Relaxed structures: I4/mmm Ba2PbO4(001) on I23 Bi12SiO20(100)

5 cells of Ba2PbO4(001) on 1 of Bi12SiO20(100), with [120] along [001]; the film is strained by +4.5% and +4.5% in the plane and −2.6% along its normal. The learned potential PET-MAD placed the film on the substrate, for up to three pairs of terminations. DFT then relaxed up to 6 Å on each side of the interface, with the rest of the substrate held and the rest of the film rigid, and the same atoms of each slab alone.

The interface (30 Ba, 48 Bi, 140 O, 15 Pb and 4 Si atoms), relaxed in r2SCAN+rVV10:
237
Lattice="10.0701 0 0 0 10.0701 0 0 0 51.2" pbc="T T F"
O 3.43 5.036 6.628
O 6.629 5.035 6.621
Bi 3.247 0.26 7.125
Bi 5.091 3.385 7.069
Bi 4.966 6.693 7.069
Bi 6.817 9.823 7.12
O 2.206 2.104 7.446
O 7.863 7.978 7.431
O 9.871 3.733 7.569
O 0.202 6.356 7.553
O 4.95 1.27 7.792
O 5.116 8.808 7.783
Bi 8.121 4.931 8.13
Bi 1.935 5.154 8.136
O 6.984 3.032 8.265
O 3.082 7.051 8.263
Bi 0.284 1.905 8.377
Bi 9.781 8.179 8.37
O 7.598 0.174 8.991
O 2.467 9.903 8.994
O 4.301 3.952 9.1
O 5.77 6.122 9.096
Bi 6.812 1.932 10.096
O 1.314 2.554 10.144
Si 5.035 5.039 10.112
O 8.752 7.517 10.136
Bi 3.257 8.147 10.097
Bi 3.248 1.754 10.401
O 8.755 2.581 10.396
O 1.312 7.495 10.391
Bi 6.82 8.319 10.401
O 6.081 4.226 11.065
O 3.986 5.856 11.057
O 2.44 0.165 11.626
O 7.633 9.905 11.627
Bi 1.828 4.889 12.002
Bi 8.242 5.181 12.002
Bi 9.924 1.759 12.071
Bi 0.146 8.312 12.071
O 3.048 3.048 12.23
O 7.022 7.022 12.23
O 5.168 1.341 12.719
O 4.902 8.729 12.719
O 0.133 3.695 12.802
O 9.937 6.376 12.802
O 8.083 1.987 13.291
O 1.987 8.083 13.291
Bi 6.863 0.146 13.52
Bi 4.889 3.276 13.451
Bi 5.181 6.794 13.451
Bi 3.207 9.924 13.52
O 7.511 4.902 13.938
O 2.559 5.168 13.938
O 0.953 0.953 14.326
O 9.117 9.117 14.326
O 3.695 2.476 15.145
Bi 8.312 3.207 15.133
Bi 1.759 6.863 15.133
O 6.376 7.594 15.145
Si 0 0 15.278
O 6.376 2.476 15.412
Bi 1.759 3.207 15.424
Bi 8.311 6.863 15.424
O 3.695 7.594 15.412
O 9.117 0.953 16.231
O 0.953 9.117 16.231
O 2.559 4.902 16.619
O 7.511 5.168 16.619
Bi 3.207 0.146 17.037
Bi 6.863 9.924 17.037
Bi 5.181 3.276 17.106
Bi 4.889 6.794 17.106
O 1.987 1.987 17.265
O 8.083 8.083 17.265
O 4.902 1.341 17.838
O 9.937 3.695 17.754
O 0.133 6.376 17.754
O 5.168 8.729 17.838
O 7.022 3.048 18.326
O 3.048 7.022 18.326
Bi 0.146 1.759 18.486
Bi 9.924 8.311 18.486
Bi 8.242 4.889 18.555
Bi 1.828 5.181 18.555
O 7.594 0.133 18.973
O 2.476 9.937 18.973
O 4.082 4.082 19.361
O 5.988 5.988 19.361
Bi 6.794 1.828 20.168
O 1.341 2.559 20.18
O 8.729 7.511 20.18
Bi 3.276 8.242 20.168
Si 5.035 5.035 20.313
O 8.729 2.559 20.447
O 1.341 7.511 20.447
Bi 3.276 1.828 20.459
Bi 6.794 8.242 20.459
O 6.004 4.105 21.272
O 4.063 5.971 21.261
O 2.535 0.08 21.662
O 7.535 9.998 21.666
Bi 9.859 1.792 22.101
Bi 1.876 4.894 22.13
Bi 0.188 8.272 22.082
Bi 8.178 5.155 22.16
O 3.025 3.066 22.251
O 7.054 7.001 22.258
O 4.989 8.703 22.734
O 5.072 1.369 22.752
O 9.851 6.414 22.947
O 0.227 3.647 22.955
O 2.017 7.964 23.334
O 8.043 2.114 23.359
Bi 6.768 0.284 23.607
Bi 4.734 3.258 23.615
Bi 5.307 6.819 23.605
Bi 3.31 9.804 23.599
O 7.372 4.997 24.106
O 2.708 5.088 24.054
O 1.077 0.851 24.257
O 8.987 9.201 24.278
O 3.43 2.341 25.105
O 6.61 7.733 25.115
Bi 2.057 6.782 25.207
Si 0.008 10.054 25.178
Bi 7.982 3.31 25.291
Bi 1.424 2.71 25.399
Bi 8.601 7.308 25.37
O 3.861 7.711 25.419
O 6.203 2.33 25.467
O 9.355 1.168 25.992
O 0.765 8.876 25.965
O 1.784 2.027 27.402
O 7.104 4.407 27.424
O 8.32 7.956 27.403
Ba 4.415 2.928 27.513
O 2.975 5.785 27.496
Ba 5.617 7.099 27.51
Ba 7.654 0.644 27.74
O 5.007 10.022 27.718
Ba 2.379 9.317 27.801
Ba 0.017 5.07 27.921
O 9.125 2.989 29.244
O 0.95 7.093 29.331
O 10.055 10.058 29.357
Pb 1.009 1.992 29.544
O 6.081 2.064 29.527
Pb 7.095 4.06 29.519
Pb 2.995 5.974 29.583
Pb 9.042 8.049 29.562
O 1.877 4.014 29.716
O 5.046 5.024 29.679
O 4.017 8.003 29.7
O 8.221 6.007 29.762
O 7.069 9.016 29.831
Pb 5.027 10.053 29.764
O 2.967 0.991 29.867
Ba 8.134 1.08 31.408
Ba 4.057 3.014 31.371
Ba 6.081 6.97 31.366
Ba 1.856 8.962 31.415
Ba 0.007 4.971 31.47
O 7.207 3.949 31.646
O 0.695 1.978 31.678
O 2.837 6.037 31.68
O 9.308 8.12 31.695
O 5.124 0.167 31.784
O 8.053 0.991 33.912
O 4.025 3.005 33.912
O 10.067 5.019 33.912
O 6.039 7.033 33.912
O 2.011 9.047 33.912
Ba 1.003 1.995 34.207
Ba 7.045 4.009 34.207
Ba 3.017 6.023 34.207
Ba 9.059 8.037 34.207
Ba 5.031 10.051 34.207
O 3.018 0.988 36.032
Pb 8.051 0.988 36.033
O 6.038 1.995 36.032
Pb 4.023 3.002 36.033
O 9.06 3.002 36.032
O 2.01 4.009 36.032
O 5.032 5.016 36.032
Pb 10.065 5.016 36.033
O 8.052 6.023 36.032
O 1.004 7.03 36.032
Pb 6.037 7.03 36.033
O 4.024 8.037 36.032
Pb 2.009 9.044 36.033
O 7.046 9.044 36.032
O 10.066 10.052 36.032
Ba 1.005 1.996 37.857
Ba 7.047 4.01 37.857
Ba 3.019 6.024 37.857
Ba 9.061 8.038 37.857
Ba 5.033 10.052 37.857
O 8.049 0.99 38.154
O 4.021 3.004 38.154
O 10.063 5.018 38.154
O 6.035 7.032 38.154
O 2.007 9.046 38.154
O 1.002 1.993 40.357
O 7.044 4.007 40.357
O 3.016 6.021 40.357
O 9.058 8.036 40.357
O 5.03 10.05 40.357
Ba 8.046 0.995 40.636
Ba 4.018 3.009 40.636
Ba 10.06 5.023 40.636
Ba 6.032 7.037 40.636
Ba 2.004 9.051 40.636
O 3.014 0.992 42.482
Pb 1.001 1.998 42.474
O 6.032 2.001 42.482
O 9.056 3.006 42.482
O 2.004 4.014 42.482
Pb 7.043 4.012 42.474
O 5.028 5.02 42.482
Pb 3.015 6.026 42.474
O 8.046 6.028 42.482
O 1 7.034 42.482
O 4.018 8.043 42.482
Pb 9.057 8.04 42.474
O 7.042 9.048 42.482
Pb 5.029 10.054 42.474
O 10.06 10.056 42.482
Ba 8.06 0.995 44.273
Ba 4.032 3.009 44.273
Ba 0.004 5.023 44.273
Ba 6.046 7.037 44.273
Ba 2.018 9.051 44.273
O 0.99 1.998 44.564
O 7.032 4.012 44.564
O 3.004 6.026 44.564
O 9.046 8.04 44.564
O 5.018 10.054 44.564

The strained slab of I4/mmm Ba2PbO4(001) alone (30 Ba, 60 O and 15 Pb atoms), relaxed in r2SCAN+rVV10:
105
Lattice="10.0701 0 0 0 10.0701 0 0 0 30.24" pbc="T T F"
O 2.393 0.884 6.622
O 9.497 4.991 6.581
O 6.094 2.922 6.658
O 4.047 7.677 6.673
O 7.619 9.04 6.686
Ba 1.416 8.4 6.82
Ba 5.108 0.109 6.917
Ba 8.816 2.38 6.882
Ba 3.173 3.917 6.901
Ba 7.163 6.362 6.871
O 2 6.127 8.302
O 10.05 0.143 8.404
O 1.028 3.143 8.406
O 5.058 5.195 8.402
Pb 10.066 5.166 8.593
Pb 1.985 1.13 8.671
O 3.996 2.176 8.749
Pb 6.033 3.157 8.739
O 8.977 7.131 8.716
Pb 4.031 7.174 8.706
Pb 8.055 9.196 8.719
O 7.019 1.127 8.871
O 8.057 4.056 8.912
O 2.928 9.161 8.997
O 6.002 8.194 9.054
Ba 4.965 0.21 10.51
Ba 9.169 2.04 10.51
Ba 2.959 4.196 10.525
Ba 6.966 6.067 10.509
Ba 0.893 8.071 10.502
O 0.228 5.197 10.718
O 1.808 1.31 10.775
O 5.815 3.334 10.823
O 3.868 6.821 10.78
O 8.38 9.281 10.805
O 5.007 0.11 13
O 9.035 2.124 13
O 2.993 4.138 13
O 7.021 6.152 13
O 0.979 8.166 13
Ba 1.985 1.119 13.295
Ba 6.013 3.133 13.295
Ba 10.041 5.147 13.295
Ba 3.999 7.161 13.295
Ba 8.027 9.175 13.295
Pb 5.005 0.112 15.121
O 10.042 0.112 15.121
O 7.02 1.119 15.121
O 4 2.126 15.121
Pb 9.034 2.126 15.121
O 0.978 3.133 15.121
Pb 2.991 4.14 15.121
O 8.028 4.14 15.121
O 5.006 5.147 15.121
O 1.986 6.154 15.121
Pb 7.019 6.154 15.121
O 9.034 7.161 15.121
Pb 0.977 8.168 15.121
O 6.014 8.168 15.121
O 2.992 9.175 15.121
Ba 1.987 1.118 16.946
Ba 6.015 3.132 16.946
Ba 10.043 5.146 16.946
Ba 4.001 7.16 16.946
Ba 8.029 9.174 16.946
O 5.003 0.11 17.242
O 9.031 2.124 17.242
O 2.99 4.138 17.242
O 7.017 6.152 17.242
O 0.975 8.166 17.242
O 1.984 1.121 19.445
O 6.012 3.135 19.445
O 10.04 5.149 19.445
O 3.998 7.163 19.445
O 8.026 9.177 19.445
Ba 5 0.106 19.725
Ba 9.028 2.12 19.725
Ba 2.986 4.134 19.725
Ba 7.014 6.148 19.725
Ba 0.972 8.162 19.725
O 10.038 0.109 21.57
Pb 1.984 1.116 21.562
O 7.014 1.114 21.571
O 3.996 2.123 21.57
O 0.972 3.128 21.571
Pb 6.011 3.13 21.562
O 8.024 4.137 21.57
O 5 5.142 21.571
Pb 10.04 5.144 21.562
O 1.982 6.151 21.57
Pb 3.998 7.158 21.562
O 9.028 7.156 21.571
O 6.01 8.165 21.57
O 2.986 9.17 21.571
Pb 8.025 9.172 21.562
Ba 5.014 0.105 23.361
Ba 9.042 2.119 23.361
Ba 3 4.133 23.361
Ba 7.028 6.147 23.361
Ba 0.986 8.161 23.361
O 1.972 1.116 23.652
O 6 3.13 23.652
O 10.028 5.144 23.652
O 3.986 7.158 23.652
O 8.014 9.172 23.652

The interface (30 Ba, 48 Bi, 140 O, 15 Pb and 4 Si atoms), relaxed in r2SCAN+rVV10:
237
Lattice="10.0701 0 0 0 10.0701 0 0 0 51.84" pbc="T T F"
O 1.05 0.925 6.73
O 9.021 9.145 6.735
Bi 1.942 2.804 7.433
Bi 8.13 7.266 7.437
O 3.871 2.192 7.505
O 6.205 7.884 7.509
Si 0.003 10.068 7.549
Bi 8.55 3.182 7.822
Bi 1.527 6.895 7.825
O 6.724 2.287 7.997
O 3.35 7.792 7.998
O 9.204 1.03 8.52
O 0.873 9.037 8.524
O 2.469 4.995 8.64
O 7.609 5.076 8.642
Bi 3.289 0.095 9.15
Bi 5.146 3.193 9.086
Bi 4.928 6.878 9.085
Bi 6.779 9.98 9.147
O 1.922 2.064 9.439
O 8.147 8.005 9.444
O 9.557 3.497 9.755
O 0.516 6.58 9.757
O 4.959 1.317 10.025
O 5.113 8.755 10.023
Bi 0.151 1.693 10.691
O 6.861 3.217 10.675
Bi 8.045 4.952 10.714
Bi 2.028 5.126 10.712
O 3.216 6.858 10.668
Bi 9.917 8.382 10.69
O 7.594 0.161 11.107
O 2.476 9.911 11.109
O 4.025 4.117 11.547
O 6.045 5.954 11.55
Bi 6.794 1.828 12.341
Bi 3.276 8.242 12.341
O 1.341 2.559 12.353
O 8.729 7.511 12.353
Si 5.035 5.035 12.486
Bi 3.276 1.828 12.632
O 8.729 2.559 12.62
O 1.341 7.511 12.62
Bi 6.794 8.242 12.632
O 5.988 4.082 13.439
O 4.082 5.988 13.439
O 2.476 0.133 13.827
O 7.594 9.937 13.827
Bi 1.828 4.889 14.245
Bi 8.242 5.181 14.245
Bi 9.924 1.759 14.314
Bi 0.146 8.312 14.314
O 3.048 3.048 14.474
O 7.022 7.022 14.474
O 5.168 1.341 14.962
O 0.133 3.695 15.046
O 9.937 6.376 15.046
O 4.902 8.729 14.962
O 8.083 1.987 15.534
O 1.987 8.083 15.534
Bi 4.889 3.276 15.694
Bi 5.181 6.794 15.694
Bi 6.863 0.146 15.763
Bi 3.207 9.924 15.763
O 7.511 4.902 16.181
O 2.559 5.168 16.181
O 0.953 0.953 16.569
O 9.117 9.117 16.569
O 3.695 2.476 17.388
Bi 8.312 3.207 17.376
Bi 1.759 6.863 17.376
O 6.376 7.594 17.388
Si 0 0 17.521
O 6.376 2.476 17.655
Bi 1.759 3.207 17.667
Bi 8.311 6.863 17.667
O 3.695 7.594 17.655
O 9.117 0.953 18.474
O 0.953 9.117 18.474
O 2.559 4.902 18.862
O 7.511 5.168 18.862
Bi 3.207 0.146 19.28
Bi 5.181 3.276 19.349
Bi 4.889 6.794 19.349
Bi 6.863 9.924 19.28
O 1.987 1.987 19.509
O 8.083 8.083 19.509
O 9.937 3.695 19.997
O 0.133 6.376 19.997
O 4.902 1.341 20.081
O 5.168 8.729 20.081
O 7.022 3.048 20.569
O 3.048 7.022 20.569
Bi 0.146 1.759 20.729
Bi 9.924 8.311 20.729
Bi 8.242 4.889 20.798
Bi 1.828 5.181 20.798
O 7.667 0.184 21.147
O 2.403 9.895 21.15
O 4.062 4.139 21.737
O 6.014 5.93 21.76
O 8.711 7.41 22.347
Bi 6.806 1.707 22.402
O 1.348 2.671 22.351
Bi 3.266 8.367 22.407
Si 5.031 5.03 22.731
Bi 3.301 2.059 22.767
O 8.698 2.529 22.809
O 1.371 7.55 22.816
Bi 6.756 8.027 22.764
O 2.482 0.209 23.73
O 5.965 4.049 23.672
O 4.086 5.993 23.673
O 7.561 9.897 23.724
Bi 10.032 1.812 24.323
Bi 0.018 8.287 24.301
Bi 1.826 4.897 24.45
Bi 8.239 5.209 24.454
O 2.998 3.05 24.65
O 7.061 7.049 24.65
O 4.353 8.607 25.128
O 5.624 1.429 25.312
O 0.163 3.652 25.279
O 9.887 6.452 25.262
Bi 2.997 0.087 25.745
Bi 7.074 9.975 25.762
O 8.572 1.334 25.854
O 1.432 8.799 25.855
Bi 5.505 3.395 25.995
Bi 4.529 6.739 26.009
O 7.417 4.436 26.227
O 2.631 5.699 26.218
O 3.962 7.688 27.906
O 6.057 2.59 27.972
Ba 8.971 2.629 27.998
O 2.319 1.204 28.064
Ba 1.043 7.645 28.059
O 7.7 9.055 28.057
Ba 2.663 3.928 28.246
O 10.038 5.13 28.177
Ba 7.367 6.29 28.226
Ba 5.006 0.117 28.554
O 5.017 5.141 29.514
O 10.041 0.082 29.992
O 2.091 6.065 30.043
Pb 1.944 1.038 30.11
O 0.939 3.088 30.141
Pb 5.976 3.158 30.107
O 7.94 4.177 30.062
Pb 4.046 7.101 30.076
O 9.062 7.158 30.125
Pb 8.061 9.21 30.114
Pb 10.041 5.122 30.232
O 4.021 2.122 30.288
O 5.989 8.143 30.265
O 3.048 9.097 30.312
O 6.944 1.139 30.365
Ba 9.09 2.024 31.895
Ba 6.934 6.111 31.95
Ba 0.923 8.21 31.902
Ba 4.983 0.07 31.978
Ba 3.081 4.175 31.952
O 1.831 0.988 32.219
O 5.862 3.518 32.215
O 4.145 6.793 32.205
O 8.19 9.224 32.223
O 10.067 5.152 32.276
O 5.007 0.094 34.441
O 9.035 2.108 34.441
O 2.993 4.122 34.441
O 7.021 6.136 34.441
O 0.979 8.15 34.441
Ba 1.985 1.103 34.736
Ba 6.013 3.117 34.736
Ba 10.041 5.132 34.736
Ba 3.999 7.146 34.736
Ba 8.027 9.16 34.736
Pb 5.005 0.096 36.562
O 10.042 0.097 36.561
O 7.02 1.103 36.561
O 4 2.111 36.561
Pb 9.033 2.11 36.562
O 0.978 3.117 36.561
Pb 2.991 4.124 36.562
O 8.028 4.125 36.561
O 5.006 5.131 36.561
O 1.985 6.139 36.561
Pb 7.019 6.138 36.562
O 9.034 7.145 36.561
Pb 0.977 8.152 36.562
O 6.014 8.153 36.561
O 2.992 9.159 36.561
Ba 1.987 1.103 38.386
Ba 6.015 3.117 38.386
Ba 10.043 5.131 38.386
Ba 4.001 7.145 38.386
Ba 8.029 9.159 38.386
O 5.003 0.095 38.683
O 9.031 2.109 38.683
O 2.989 4.123 38.683
O 7.017 6.137 38.683
O 0.975 8.151 38.683
O 1.984 1.105 40.886
O 6.012 3.119 40.886
O 10.04 5.133 40.886
O 3.998 7.147 40.886
O 8.026 9.162 40.886
Ba 5 0.09 41.166
Ba 9.028 2.104 41.166
Ba 2.986 4.118 41.166
Ba 7.014 6.132 41.166
Ba 0.972 8.146 41.166
O 10.038 0.093 43.011
Pb 1.983 1.101 43.003
O 7.014 1.098 43.011
O 3.996 2.107 43.011
O 0.972 3.112 43.011
Pb 6.011 3.115 43.003
O 8.024 4.121 43.011
O 5 5.126 43.011
Pb 10.039 5.129 43.003
O 1.982 6.135 43.011
Pb 3.997 7.143 43.003
O 9.028 7.14 43.011
O 6.01 8.149 43.011
O 2.986 9.154 43.011
Pb 8.025 9.157 43.003
Ba 5.014 0.09 44.801
Ba 9.042 2.104 44.801
Ba 3 4.118 44.801
Ba 7.028 6.132 44.801
Ba 0.986 8.146 44.801
O 1.972 1.101 45.093
O 6 3.115 45.093
O 10.028 5.128 45.093
O 3.986 7.142 45.093
O 8.014 9.156 45.093
